Relaxed structures from a DFT study of Cl substituting for Si at the coincidence interface of Si-terminated CoSi2(111) with β-Si3N4(0001)

They can include metastable forms and reference structures, such as a clean host or a free molecule. Learned potentials proposed many of the starting structures, and made any amorphous part.

A periodic cell (ClCo20N32Si63), relaxed in r2SCAN with the first 26 atoms held:
116
Lattice="7.5171 0 0 -3.7586 6.51 0 3.7586 -2.17 27.2728" pbc="T T T"
Si 3.755 2.171 0.519
Si 0.167 2.176 0.615
Si -1.964 5.275 0.615
Si 1.785 5.571 0.615
Si 9.728 -1.459 23.218
Si 5.142 -1.187 23.218
Si 7.67 2.648 23.218
N -0.004 4.341 23.22
N 2.367 0.247 23.263
N 6.115 1.931 23.263
N 2.783 4.335 23.263
N 8.937 -1.884 24.659
N 5.17 -0.29 24.659
N 8.434 2.176 24.659
Si 2.268 1.125 24.775
Si 5.404 1.406 24.775
N 3.755 2.171 24.774
Si 3.593 3.982 24.775
Si 9.295 -1.256 26.278
Si 5.535 -0.913 26.278
Si 7.711 2.172 26.278
Si 3.755 2.171 26.638
Co 7.246 -2.151 27.038
Co 9.51 0.845 27.038
Co 5.784 1.308 27.038
Co -0.004 4.341 27.212
Si 3.7 0.017 2.098
Si 5.642 3.2 2.099
Si 1.918 3.288 2.099
Si 7.512 -0.001 2.192
Co 0.046 2.177 2.858
Co 3.755 2.168 2.865
Co -1.904 5.379 2.86
Co 1.845 5.464 2.859
Si 1.892 1.061 3.641
Si 5.649 1.111 3.641
Si -0.004 4.341 3.614
Si 3.727 4.338 3.64
Si 0.002 2.162 5.157
Si 3.752 2.166 5.168
Si -1.892 5.416 5.158
Si 1.873 5.43 5.157
Co 1.867 1.072 5.932
Co 5.643 1.079 5.929
Co -0.006 4.336 5.891
Co 3.747 4.346 5.93
Si 3.755 -0.004 6.659
Si 7.51 -0.004 6.735
Si 1.872 3.25 6.66
Si 5.631 3.252 6.657
Si 1.857 1.096 8.213
Si 5.623 1.058 8.21
Si -0.007 4.333 8.164
Si 3.772 4.339 8.213
Co 5.654 3.223 8.95
Co 3.718 -0.014 8.953
Co 7.51 -0.005 9.041
Co 1.883 3.282 8.954
Si 0.029 2.246 9.672
Si 3.752 2.164 9.664
Si -1.835 5.347 9.673
Si 1.787 5.41 9.671
Si 3.564 -0.005 11.227
Si 5.728 3.09 11.226
Si 1.967 3.419 11.229
Cl 7.513 -0.001 11.371
Co 3.753 2.165 11.931
Co 5.51 -0.844 12.141
Co 0.265 2.153 12.141
Co 5.484 5.196 12.141
Si -0.005 4.338 12.528
Si 2.163 1.045 13.017
Si 5.52 1.352 13.017
Si 3.58 4.103 13.015
Si 5.248 -1.117 14.413
Si 0.162 2.519 14.414
N -0.004 4.339 14.387
Si 5.854 5.105 14.414
N 2.397 0.276 14.578
N 6.072 1.941 14.577
N 2.795 4.291 14.576
N 5.165 -0.241 15.935
N 0.962 2.154 15.935
N 5.138 4.596 15.935
Si 2.372 1.181 16.01
Si 5.301 1.467 16.01
N 3.754 2.17 16.012
Si 3.59 3.861 16.01
Si 5.133 -1.154 17.401
N 2.355 0.222 17.442
N 6.141 1.932 17.441
Si 0.187 2.638 17.401
N -0.004 4.34 17.374
N 2.768 4.356 17.441
Si 5.944 5.025 17.401
N 5.147 -0.217 18.863
Si 2.381 1.146 18.896
Si 5.328 1.493 18.896
N 0.991 2.158 18.863
N 3.755 2.17 18.902
Si 3.554 3.871 18.896
N 5.126 4.57 18.863
Si 9.698 -1.493 20.321
Si 5.127 -1.145 20.321
N 2.356 0.217 20.348
N 6.145 1.936 20.348
Si 7.715 2.639 20.321
N -0.004 4.34 20.31
N 2.763 4.358 20.348
N 5.154 -0.225 21.78
Si 2.376 1.159 21.804
Si 5.32 1.483 21.804
N 0.98 2.156 21.78
N 3.755 2.171 21.814
Si 3.568 3.871 21.804
N 5.13 4.581 21.78

A periodic cell (ClCo20N32Si63), relaxed in r2SCAN with the first 26 atoms held:
116
Lattice="7.5171 0 0 -3.7586 6.51 0 3.7586 -2.17 27.2728" pbc="T T T"
Si 3.755 2.171 0.519
Si 0.167 2.176 0.615
Si -1.964 5.275 0.615
Si 1.785 5.571 0.615
Si 9.728 -1.459 23.218
Si 5.142 -1.187 23.218
Si 7.67 2.648 23.218
N -0.004 4.341 23.22
N 2.367 0.247 23.263
N 6.115 1.931 23.263
N 2.783 4.335 23.263
N 8.937 -1.884 24.659
N 5.17 -0.29 24.659
N 8.434 2.176 24.659
Si 2.268 1.125 24.775
Si 5.404 1.406 24.775
N 3.755 2.171 24.774
Si 3.593 3.982 24.775
Si 9.295 -1.256 26.278
Si 5.535 -0.913 26.278
Si 7.711 2.172 26.278
Si 3.755 2.171 26.638
Co 7.246 -2.151 27.038
Co 9.51 0.845 27.038
Co 5.784 1.308 27.038
Co -0.004 4.341 27.212
Si 3.759 0.048 2.098
Si 5.705 3.235 2.101
Si 1.972 3.32 2.09
Si 7.58 0.031 2.193
Co 0.111 2.212 2.854
Co 3.823 2.2 2.851
Co -1.831 5.415 2.857
Co 1.913 5.503 2.855
Si 1.967 1.102 3.622
Si 5.724 1.152 3.633
Si 0.073 4.379 3.618
Si 3.8 4.372 3.623
Si 0.125 2.236 5.147
Si 3.876 2.229 5.149
Si -1.769 5.476 5.151
Si 1.995 5.494 5.156
Co 1.996 1.15 5.9
Co 5.775 1.167 5.917
Co 0.118 4.401 5.907
Co 3.88 4.393 5.904
Si 3.891 0.074 6.635
Si 7.645 0.057 6.66
Si 2.01 3.329 6.665
Si 5.768 3.328 6.69
Si 2.059 1.207 8.17
Si 5.832 1.194 8.192
Si 0.2 4.437 8.187
Si 3.922 4.413 8.18
Co 3.974 0.129 8.91
Co 7.693 0.076 8.956
Co 2.064 3.369 8.98
Co 5.835 3.353 9.032
Si -1.644 5.581 9.487
Si 3.922 2.256 9.723
Si 0.257 2.216 9.772
Si 2.042 5.542 9.767
Si 3.794 0.07 11.181
Si 5.968 3.021 11.229
Si 2.105 3.441 11.249
Si 7.605 0.116 11.264
Co -1.814 5.294 11.632
Co 3.9 2.153 11.996
Co 5.603 -0.838 12.137
Co 0.386 2.175 12.16
Si 0.092 4.377 12.476
Si 2.073 0.861 12.821
Si 5.888 1.211 12.935
Cl 4.454 4.334 13.179
N -0.175 4.338 14.328
Si 0.184 2.546 14.415
N 2.188 0.172 14.478
N 6.098 1.858 14.543
Si 1.423 5.328 14.469
N 2.422 4.066 14.719
Si 5.788 5.008 14.659
N 5.05 -0.259 15.947
Si 2.29 1.107 15.945
N 0.886 2.081 15.947
Si 5.246 1.435 15.968
N 3.679 2.087 15.955
Si 3.396 3.774 16.006
N 4.996 4.506 16.052
Si 5.062 -1.193 17.405
N 2.282 0.171 17.415
N 6.069 1.902 17.42
Si 0.122 2.589 17.396
N -0.083 4.297 17.361
N 2.683 4.304 17.496
Si 5.861 4.973 17.466
N 5.09 -0.247 18.866
Si 2.331 1.113 18.868
Si 5.275 1.463 18.883
N 0.935 2.117 18.855
N 3.702 2.138 18.895
Si 3.496 3.838 18.92
N 5.07 4.535 18.92
Si 9.671 -1.51 20.341
Si 5.095 -1.163 20.328
N 2.327 0.2 20.341
N 6.109 1.915 20.335
Si 7.679 2.614 20.314
N -0.034 4.318 20.315
N 2.725 4.335 20.375
N 5.136 -0.232 21.783
Si 2.36 1.15 21.792
Si 5.306 1.475 21.803
N 0.958 2.141 21.775
N 3.74 2.161 21.818
Si 3.555 3.859 21.81
N 5.116 4.569 21.801

A periodic cell (ClCo20N32Si63), relaxed in r2SCAN with the first 26 atoms held:
116
Lattice="7.5171 0 0 -3.7586 6.51 0 3.7586 -2.17 27.2728" pbc="T T T"
Si 3.755 2.171 0.519
Si 0.167 2.176 0.615
Si -1.964 5.275 0.615
Si 1.785 5.571 0.615
Si 9.728 -1.459 23.218
Si 5.142 -1.187 23.218
Si 7.67 2.648 23.218
N -0.004 4.341 23.22
N 2.367 0.247 23.263
N 6.115 1.931 23.263
N 2.783 4.335 23.263
N 8.937 -1.884 24.659
N 5.17 -0.29 24.659
N 8.434 2.176 24.659
Si 2.268 1.125 24.775
Si 5.404 1.406 24.775
N 3.755 2.171 24.774
Si 3.593 3.982 24.775
Si 9.295 -1.256 26.278
Si 5.535 -0.913 26.278
Si 7.711 2.172 26.278
Si 3.755 2.171 26.638
Co 7.246 -2.151 27.038
Co 9.51 0.845 27.038
Co 5.784 1.308 27.038
Co -0.004 4.341 27.212
Si 3.701 0.015 2.099
Si 5.641 3.202 2.099
Si 1.915 3.287 2.1
Si 7.511 -0.002 2.194
Co 0.044 2.176 2.858
Co 3.756 2.168 2.862
Co -1.904 5.38 2.859
Co 1.846 5.463 2.859
Si 1.893 1.062 3.64
Si 5.648 1.111 3.639
Si -0.004 4.341 3.619
Si 3.728 4.338 3.639
Si -0.001 2.163 5.158
Si 3.752 2.165 5.164
Si -1.89 5.417 5.158
Si 1.872 5.427 5.158
Co 1.87 1.078 5.926
Co 5.633 1.08 5.924
Co -0.007 4.335 5.901
Co 3.75 4.338 5.924
Si 3.749 -0.009 6.668
Si 7.51 -0.004 6.707
Si 5.636 3.249 6.668
Si 1.87 3.256 6.669
Si 5.625 1.046 8.203
Si 1.843 1.098 8.205
Si -0.009 4.332 8.198
Si 3.778 4.347 8.205
Co 3.7 -0.03 8.958
Co 7.508 -0.005 9.034
Co 5.673 3.216 8.958
Co 1.878 3.304 8.959
Si 3.751 2.164 9.631
Si 0.046 2.14 9.756
Si -1.936 5.388 9.756
Si 1.869 5.478 9.755
Si 3.578 0.15 11.148
Si 5.579 3.024 11.15
Si 2.092 3.321 11.149
Si 7.51 -0.004 11.427
Co 3.748 2.163 11.962
Cl -0.006 4.337 12.001
Co 5.507 -0.791 12.133
Co 0.314 2.125 12.135
Co 5.436 5.165 12.133
Si 2.014 0.91 12.962
Si 5.704 1.291 12.961
Si 3.535 4.296 12.96
Si 5.157 -1.151 14.47
N 2.337 0.251 14.548
N 6.12 1.902 14.546
Si 0.177 2.611 14.47
N 2.801 4.353 14.547
Si 5.925 5.043 14.47
N -0.005 4.338 14.635
N 5.145 -0.225 15.959
Si 2.374 1.168 15.985
Si 5.309 1.474 15.985
N 0.984 2.16 15.959
N 3.753 2.169 15.96
Si 3.577 3.863 15.985
N 5.131 4.57 15.96
Si 5.123 -1.149 17.415
N 2.362 0.215 17.429
N 6.142 1.941 17.428
Si 0.195 2.642 17.415
N 2.757 4.351 17.429
Si 5.942 5.014 17.415
N -0.005 4.339 17.453
N 5.157 -0.211 18.874
Si 2.385 1.139 18.884
Si 5.331 1.499 18.884
N 0.991 2.144 18.874
N 3.754 2.17 18.89
Si 3.546 3.871 18.885
N 5.114 4.575 18.875
Si 9.697 -1.495 20.323
Si 5.126 -1.144 20.324
N 2.364 0.215 20.346
N 6.142 1.944 20.346
Si 7.716 2.639 20.323
N -0.004 4.34 20.331
N 2.756 4.351 20.347
N 5.159 -0.224 21.785
Si 2.377 1.158 21.798
Si 5.321 1.484 21.798
N 0.978 2.152 21.785
N 3.754 2.17 21.817
Si 3.566 3.87 21.798
N 5.126 4.584 21.785

A periodic cell (ClCo20N32Si63), relaxed in r2SCAN with the first 26 atoms held:
116
Lattice="7.5171 0 0 -3.7586 6.51 0 3.7586 -2.17 27.2728" pbc="T T T"
Si 3.755 2.171 0.519
Si 0.167 2.176 0.615
Si -1.964 5.275 0.615
Si 1.785 5.571 0.615
Si 9.728 -1.459 23.218
Si 5.142 -1.187 23.218
Si 7.67 2.648 23.218
N -0.004 4.341 23.22
N 2.367 0.247 23.263
N 6.115 1.931 23.263
N 2.783 4.335 23.263
N 8.937 -1.884 24.659
N 5.17 -0.29 24.659
N 8.434 2.176 24.659
Si 2.268 1.125 24.775
Si 5.404 1.406 24.775
N 3.755 2.171 24.774
Si 3.593 3.982 24.775
Si 9.295 -1.256 26.278
Si 5.535 -0.913 26.278
Si 7.711 2.172 26.278
Si 3.755 2.171 26.638
Co 7.246 -2.151 27.038
Co 9.51 0.845 27.038
Co 5.784 1.308 27.038
Co -0.004 4.341 27.212
Si 3.691 0.008 2.105
Si 5.636 3.201 2.102
Si 1.903 3.288 2.106
Si 7.495 -0.006 2.197
Co 0.033 2.178 2.87
Co 3.745 2.166 2.858
Co -1.914 5.374 2.869
Co 1.827 5.453 2.878
Si 1.881 1.059 3.639
Si 5.633 1.106 3.639
Si 3.714 4.33 3.647
Si -0.022 4.336 3.666
Si -0.024 2.169 5.174
Si 3.739 2.159 5.162
Si -1.909 5.418 5.17
Si 1.837 5.409 5.18
Co 1.866 1.093 5.926
Co 5.603 1.071 5.924
Co 3.732 4.315 5.941
Co -0.052 4.335 5.983
Si 7.496 -0.008 6.64
Si 3.723 -0.007 6.738
Si 5.605 3.223 6.738
Si 1.835 3.263 6.72
Si 5.62 1.03 8.189
Si 1.839 1.105 8.181
Si 3.757 4.321 8.205
Si -0.085 4.339 8.263
Co 7.545 -0.033 8.916
Co 3.699 0.007 9.109
Co 5.613 3.114 9.122
Co 1.815 3.343 9.077
Si 3.597 2.22 9.511
Si 0.048 2.093 9.749
Si 1.899 5.538 9.741
Si -1.957 5.323 9.774
Co 4.77 1.41 11.112
Si 7.564 -0.03 11.193
Si 1.436 3.74 11.317
Si 3.559 -0.52 11.363
Si 6.081 3.263 11.385
Co 5.615 -0.765 12.114
Co 0.376 2.017 12.111
Co 5.407 5.194 12.158
Cl 3.543 2.218 12.679
Si 6.094 1.146 13.004
Si 3.515 4.614 13.015
Si 1.774 0.677 13.071
Si 5.164 -1.145 14.404
Si 0.225 2.634 14.396
Si -1.544 5.005 14.421
N 6.151 1.918 14.535
N 0.033 4.335 14.492
N 2.354 0.218 14.605
N 2.828 4.385 14.57
N 5.146 -0.225 15.916
N 1.006 2.181 15.922
N 5.18 4.538 15.93
Si 2.387 1.177 16.004
Si 5.326 1.473 15.967
N 3.77 2.17 15.952
Si 3.611 3.866 15.987
Si 5.145 -1.142 17.384
N 2.362 0.217 17.435
N 6.161 1.932 17.412
Si 0.21 2.645 17.387
N 0.017 4.344 17.411
N 2.787 4.367 17.419
Si 5.962 5.014 17.396
N 5.166 -0.212 18.854
Si 2.391 1.144 18.887
Si 5.343 1.499 18.872
N 1 2.155 18.858
N 3.765 2.172 18.879
Si 3.562 3.875 18.879
N 5.135 4.57 18.86
Si 9.705 -1.493 20.317
Si 5.135 -1.141 20.311
N 2.366 0.219 20.345
N 6.15 1.941 20.337
Si 7.722 2.642 20.313
N 0.004 4.343 20.317
N 2.769 4.357 20.338
N 5.163 -0.225 21.778
Si 2.379 1.16 21.799
Si 5.325 1.483 21.794
N 0.98 2.155 21.78
N 3.758 2.172 21.812
Si 3.57 3.872 21.797
N 5.132 4.584 21.779

A periodic cell (Co20N32Si64), relaxed in r2SCAN with the first 26 atoms held:
116
Lattice="7.5171 0 0 -3.7586 6.51 0 3.7586 -2.17 27.2728" pbc="T T T"
Si 3.755 2.171 0.519
Si 0.167 2.176 0.615
Si -1.964 5.275 0.615
Si 1.785 5.571 0.615
Si 9.728 -1.459 23.218
Si 5.142 -1.187 23.218
Si 7.67 2.648 23.218
N -0.004 4.341 23.22
N 2.367 0.247 23.263
N 6.115 1.931 23.263
N 2.783 4.335 23.263
N 8.937 -1.884 24.659
N 5.17 -0.29 24.659
N 8.434 2.176 24.659
Si 2.268 1.125 24.775
Si 5.404 1.406 24.775
N 3.755 2.171 24.774
Si 3.593 3.982 24.775
Si 9.295 -1.256 26.278
Si 5.535 -0.913 26.278
Si 7.711 2.172 26.278
Si 3.755 2.171 26.638
Co 7.246 -2.151 27.038
Co 9.51 0.845 27.038
Co 5.784 1.308 27.038
Co -0.004 4.341 27.212
Si 3.693 0.034 2.104
Si 5.633 3.222 2.104
Si 1.902 3.311 2.104
Si 7.494 0.022 2.199
Co 0.029 2.205 2.872
Co 3.745 2.192 2.865
Co -1.917 5.403 2.863
Co 1.829 5.481 2.88
Si 1.88 1.089 3.639
Si 5.632 1.134 3.656
Si -0.025 4.368 3.657
Si 3.716 4.36 3.654
Si -0.033 2.214 5.178
Si 3.741 2.209 5.17
Si -1.913 5.471 5.163
Si 1.837 5.459 5.183
Co 1.858 1.139 5.925
Co 5.604 1.117 5.95
Co 3.744 4.378 5.948
Co -0.066 4.387 5.966
Si 3.714 0.048 6.744
Si 7.496 0.047 6.68
Si 1.836 3.32 6.665
Si 5.601 3.273 6.762
Si 5.61 1.098 8.22
Si 1.849 1.197 8.185
Si 3.782 4.406 8.223
Si -0.121 4.414 8.254
Co 1.812 3.462 8.944
Co 7.569 0.062 8.978
Co 3.665 0.066 9.102
Co 5.616 3.17 9.161
Si 3.544 2.327 9.587
Si 1.885 5.615 9.739
Si 0.098 2.204 9.768
Si -1.952 5.374 9.811
Co 4.836 1.347 10.986
Si 1.611 3.734 11.234
Si 7.602 -0.02 11.31
Si 3.55 -0.464 11.416
Si 6.143 3.182 11.452
Co 5.618 -0.724 12.101
Si 3.224 2.241 12.147
Co 0.584 2.041 12.176
Co 5.422 5.13 12.158
Si 6.094 1.23 12.928
Si 3.488 4.421 12.971
Si 1.873 0.59 13.104
Si 0.254 2.591 14.416
Si 5.982 4.928 14.438
Si 1.422 5.347 14.383
N 6.157 1.916 14.511
N 0.057 4.291 14.486
N 2.397 0.132 14.647
N 2.824 4.36 14.568
N 5.159 -0.246 15.903
Si 5.335 1.451 15.942
N 1.016 2.126 15.934
N 3.773 2.137 15.93
N 5.182 4.485 15.944
Si 2.404 1.129 16.012
Si 3.604 3.833 15.976
Si 5.151 -1.163 17.371
N 2.372 0.184 17.449
N 6.162 1.91 17.399
Si 0.215 2.615 17.386
N 0.025 4.316 17.404
N 2.789 4.339 17.414
Si 5.967 4.98 17.401
N 5.172 -0.231 18.845
Si 2.394 1.123 18.89
Si 5.346 1.48 18.86
N 1.002 2.132 18.861
N 3.766 2.152 18.874
Si 3.564 3.855 18.876
N 5.138 4.547 18.867
Si 9.707 -1.506 20.319
Si 5.138 -1.153 20.306
N 6.15 1.928 20.331
Si 7.722 2.629 20.31
N 0.006 4.331 20.317
N 2.77 4.343 20.336
N 2.368 0.206 20.352
N 5.166 -0.232 21.775
Si 2.378 1.155 21.798
Si 5.327 1.477 21.789
N 0.979 2.15 21.782
N 3.759 2.166 21.813
Si 3.57 3.866 21.796
N 5.133 4.577 21.784

A periodic cell (ClCo20N32Si63), relaxed in r2SCAN with the first 26 atoms held:
116
Lattice="7.5171 0 0 -3.7586 6.51 0 3.7586 -2.17 27.2728" pbc="T T T"
Si 3.755 2.171 0.519
Si 0.167 2.176 0.615
Si -1.964 5.275 0.615
Si 1.785 5.571 0.615
Si 9.728 -1.459 23.218
Si 5.142 -1.187 23.218
Si 7.67 2.648 23.218
N -0.004 4.341 23.22
N 2.367 0.247 23.263
N 6.115 1.931 23.263
N 2.783 4.335 23.263
N 8.937 -1.884 24.659
N 5.17 -0.29 24.659
N 8.434 2.176 24.659
Si 2.268 1.125 24.775
Si 5.404 1.406 24.775
N 3.755 2.171 24.774
Si 3.593 3.982 24.775
Si 9.295 -1.256 26.278
Si 5.535 -0.913 26.278
Si 7.711 2.172 26.278
Si 3.755 2.171 26.638
Co 7.246 -2.151 27.038
Co 9.51 0.845 27.038
Co 5.784 1.308 27.038
Co -0.004 4.341 27.212
Si 3.688 0.029 2.104
Si 5.628 3.217 2.105
Si 1.899 3.31 2.105
Si 7.489 0.015 2.197
Co 0.024 2.199 2.865
Co 3.738 2.19 2.865
Co -1.922 5.395 2.866
Co 1.823 5.479 2.882
Si 1.873 1.083 3.634
Si 5.627 1.132 3.656
Si -0.029 4.36 3.654
Si 3.708 4.358 3.66
Si -0.04 2.204 5.168
Si 3.724 2.201 5.168
Si -1.919 5.455 5.168
Si 1.839 5.455 5.187
Co 1.839 1.126 5.913
Co 5.598 1.124 5.95
Co -0.059 4.367 5.959
Co 3.741 4.365 5.96
Si 3.712 0.036 6.688
Si 7.478 0.038 6.694
Si 1.838 3.301 6.677
Si 5.605 3.276 6.77
Si 5.595 1.107 8.225
Si 1.792 1.179 8.174
Si 3.767 4.403 8.241
Si -0.084 4.377 8.253
Co 3.662 0.055 8.987
Co 7.499 0.067 9.007
Co 1.848 3.428 8.98
Co 5.62 3.225 9.125
Si 3.571 2.181 9.58
Si -1.929 5.463 9.737
Si 0.114 2.192 9.823
Si 1.833 5.615 9.772
Si 1.85 3.612 11.202
Si 3.574 -0.029 11.265
Si 7.578 -0.028 11.309
Cl 5.213 2.921 11.336
Co 3.257 2.167 11.914
Co 5.509 -0.721 12.171
Co 0.585 2.081 12.231
Co 5.46 5.027 12.155
Si 0.022 4.316 12.566
Si 3.407 4.392 12.923
Si 1.955 0.608 12.95
Si 6.194 1.181 12.962
Si 5.235 -1.105 14.424
Si 0.264 2.539 14.427
N 0.045 4.32 14.45
Si 5.884 4.973 14.433
N 6.152 1.918 14.529
N 2.365 0.163 14.573
N 2.813 4.345 14.569
N 5.165 -0.231 15.931
N 1.013 2.132 15.943
N 3.764 2.137 15.928
N 5.163 4.502 15.949
Si 2.398 1.125 15.973
Si 5.326 1.47 15.96
Si 3.589 3.829 15.979
Si 5.15 -1.161 17.389
N 2.37 0.19 17.424
N 6.156 1.924 17.409
Si 0.212 2.619 17.394
N 0.02 4.321 17.369
N 2.782 4.339 17.419
Si 5.961 4.989 17.401
N 5.167 -0.228 18.851
Si 2.393 1.125 18.878
Si 5.343 1.484 18.87
N 1 2.136 18.859
N 3.764 2.154 18.868
Si 3.563 3.857 18.881
N 5.137 4.552 18.863
Si 9.706 -1.503 20.32
Si 5.138 -1.153 20.313
N 2.367 0.209 20.341
N 6.149 1.93 20.333
Si 7.721 2.629 20.314
N 0.006 4.332 20.304
N 2.771 4.346 20.336
N 5.163 -0.231 21.773
Si 2.379 1.154 21.798
Si 5.326 1.479 21.796
N 0.98 2.15 21.778
N 3.759 2.166 21.805
Si 3.57 3.867 21.801
N 5.133 4.578 21.779

A slab (ClCo20N32Si63), relaxed in r2SCAN with the first 26 atoms held:
116
Lattice="7.5171 0 0 -3.7586 6.51 0 0 0 38.84" pbc="T T F"
Si 0.153 2.648 15.513
N -0.004 4.341 15.516
Si -1.548 5.051 15.513
Si 1.383 5.323 15.513
N 2.367 0.247 15.559
N 6.115 1.93 15.559
N 2.783 4.335 15.559
N 0.917 2.176 16.954
N -2.339 4.626 16.954
N 1.41 6.22 16.954
Si 2.268 1.125 17.071
Si 5.404 1.406 17.071
N 3.755 2.171 17.07
Si 3.593 3.981 17.071
Si 0.194 2.171 18.574
Si -1.982 5.254 18.574
Si 1.775 5.597 18.574
Si 3.755 2.171 18.934
Co 1.993 0.845 19.334
Co 5.784 1.308 19.334
Co 3.487 4.359 19.334
Co -0.004 4.341 19.508
Si 7.513 0.001 20.088
Si 3.926 0.006 20.184
Si 1.795 3.105 20.184
Si 5.544 3.401 20.184
N -0.004 4.341 6.495
N 2.316 0.265 6.723
N 6.125 1.878 6.723
N 2.824 4.37 6.723
Si -0.03 2.67 6.977
Si -1.437 5.198 6.977
Si 1.456 5.153 6.977
Si 2.369 1.163 8.143
Si 5.32 1.474 8.143
Si 3.575 3.875 8.143
N 3.755 2.171 8.184
N 1.012 2.252 8.243
N -2.32 4.505 8.243
N 1.297 6.265 8.243
N 2.314 0.241 9.671
N 6.146 1.887 9.671
Si 0.178 2.627 9.723
N -0.004 4.341 9.677
N 2.805 4.383 9.671
Si -1.579 5.04 9.723
Si 1.389 5.355 9.723
Si 2.382 1.146 11.142
Si 5.329 1.494 11.142
N 3.755 2.171 11.147
Si 3.554 3.872 11.143
N 0.992 2.163 11.164
N -2.388 4.567 11.164
N 1.384 6.292 11.163
N 2.358 0.224 12.618
N 6.139 1.935 12.618
Si 0.192 2.638 12.617
N -0.004 4.341 12.608
N 2.767 4.353 12.618
Si -1.577 5.023 12.617
Si 1.374 5.362 12.617
Si 2.376 1.156 14.086
Si 5.323 1.484 14.086
N 0.976 2.152 14.074
N 3.755 2.171 14.098
Si 3.565 3.872 14.086
N -2.389 4.587 14.074
N 1.402 6.284 14.074
Si 1.887 1.031 21.673
Si 5.675 1.132 21.671
Si 3.699 4.362 21.671
Si -0.005 4.348 21.768
Co 7.511 0.002 22.443
Co 1.857 3.208 22.442
Co 5.598 3.305 22.445
Co 3.809 0.014 22.45
Si -0.037 2.17 23.22
Si 3.755 2.174 23.223
Si 1.894 5.399 23.228
Si -1.87 5.457 23.229
Si 3.763 0.009 24.764
Si 7.512 0.005 24.755
Si 1.871 3.254 24.755
Si 5.625 3.272 24.756
Co -0.014 2.177 25.499
Co 3.753 2.186 25.525
Co -1.886 5.439 25.522
Co 1.884 5.422 25.52
Si 1.866 1.101 26.281
Si 5.637 1.091 26.28
Si -0.005 4.343 26.283
Si 3.758 4.353 26.333
Si -0.008 2.187 27.803
Si 3.752 2.205 27.827
Si -1.897 5.437 27.822
Si 1.889 5.435 27.82
Co 1.874 1.103 28.571
Co 5.628 1.099 28.57
Co -0.005 4.357 28.572
Co 3.756 4.357 28.674
Si -0.006 0.029 29.413
Si 3.751 0.014 29.355
Si -1.873 3.261 29.413
Si 1.863 3.264 29.412
Si 1.905 1.087 30.822
Si 5.6 1.086 30.823
Si -0.006 4.397 30.826
Si 3.753 4.36 30.981
Co 3.751 0.02 31.678
Co -0.006 0.085 31.738
Co -1.829 3.241 31.735
Co 1.819 3.241 31.735
Si 3.753 2.173 32.305
Si -1.872 5.45 32.306
Si 1.859 5.451 32.307
Cl -0.005 2.185 33.029

A slab (ClCo20N32Si63), relaxed in r2SCAN with the first 26 atoms held:
116
Lattice="7.5171 0 0 -3.7586 6.51 0 0 0 38.84" pbc="T T F"
Si 0.153 2.648 15.513
N -0.004 4.341 15.516
Si -1.548 5.051 15.513
Si 1.383 5.323 15.513
N 2.367 0.247 15.559
N 6.115 1.93 15.559
N 2.783 4.335 15.559
N 0.917 2.176 16.954
N -2.339 4.626 16.954
N 1.41 6.22 16.954
Si 2.268 1.125 17.071
Si 5.404 1.406 17.071
N 3.755 2.171 17.07
Si 3.593 3.981 17.071
Si 0.194 2.171 18.574
Si -1.982 5.254 18.574
Si 1.775 5.597 18.574
Si 3.755 2.171 18.934
Co 1.993 0.845 19.334
Co 5.784 1.308 19.334
Co 3.487 4.359 19.334
Co -0.004 4.341 19.508
Si 7.513 0.001 20.088
Si 3.926 0.006 20.184
Si 1.795 3.105 20.184
Si 5.544 3.401 20.184
N -0.004 4.341 6.495
N 2.316 0.265 6.723
N 6.125 1.877 6.723
N 2.824 4.37 6.723
Si -0.029 2.67 6.976
Si -1.438 5.198 6.976
Si 1.456 5.154 6.976
Si 2.369 1.163 8.143
Si 5.321 1.474 8.143
Si 3.575 3.875 8.143
N 3.755 2.171 8.185
N 1.012 2.252 8.243
N -2.32 4.505 8.243
N 1.297 6.265 8.242
N 2.315 0.241 9.671
N 6.146 1.888 9.671
Si 0.178 2.627 9.722
N -0.004 4.341 9.677
N 2.804 4.383 9.671
Si -1.578 5.04 9.722
Si 1.39 5.355 9.722
Si 2.382 1.146 11.142
Si 5.329 1.494 11.142
N 3.755 2.171 11.147
Si 3.554 3.872 11.142
N 0.991 2.162 11.163
N -2.388 4.569 11.163
N 1.386 6.292 11.163
N 2.36 0.224 12.618
N 6.138 1.936 12.618
Si 0.192 2.637 12.617
N -0.004 4.341 12.608
N 2.766 4.352 12.618
Si -1.576 5.023 12.617
Si 1.374 5.362 12.617
Si 2.376 1.156 14.086
Si 5.323 1.484 14.086
N 0.975 2.151 14.074
N 3.755 2.171 14.098
Si 3.565 3.872 14.086
N -2.389 4.587 14.074
N 1.403 6.284 14.074
Si 1.883 1.033 21.676
Si 5.673 1.133 21.673
Si 3.698 4.36 21.674
Si -0.011 4.344 21.768
Co 3.803 0.013 22.443
Co 7.51 0.004 22.442
Co 1.852 3.207 22.441
Co 5.596 3.302 22.455
Si -0.038 2.17 23.231
Si 3.749 2.173 23.226
Si 1.89 5.401 23.211
Si -1.874 5.459 23.232
Si 1.865 3.248 24.749
Si 3.755 0.008 24.752
Si 7.51 0.008 24.75
Si 5.622 3.269 24.768
Co -0.007 2.169 25.53
Co 3.735 2.17 25.533
Co 1.874 5.424 25.489
Co -1.886 5.454 25.532
Si 5.627 1.086 26.27
Si -0.01 4.346 26.275
Si 3.752 4.348 26.271
Si 1.866 1.096 26.361
Si -0.007 2.177 27.826
Si 3.738 2.177 27.83
Si -1.888 5.445 27.827
Si 1.87 5.434 27.772
Co 5.623 1.097 28.565
Co -0.013 4.349 28.567
Co 3.753 4.347 28.565
Co 1.866 1.095 28.691
Si 5.629 3.263 29.349
Si 1.869 3.372 29.32
Si 0.082 6.464 29.319
Si 3.653 6.465 29.317
Cl 1.869 1.088 30.938
Si 5.627 1.105 30.877
Si -0.019 4.343 30.877
Si 3.759 4.343 30.876
Co 5.629 3.264 31.645
Co -0.004 0.012 31.69
Co 3.741 0.013 31.692
Co 1.87 3.254 31.691
Si 1.869 5.433 32.244
Si -0.129 2.247 32.473
Si 3.869 2.246 32.471
Si -1.889 5.297 32.475
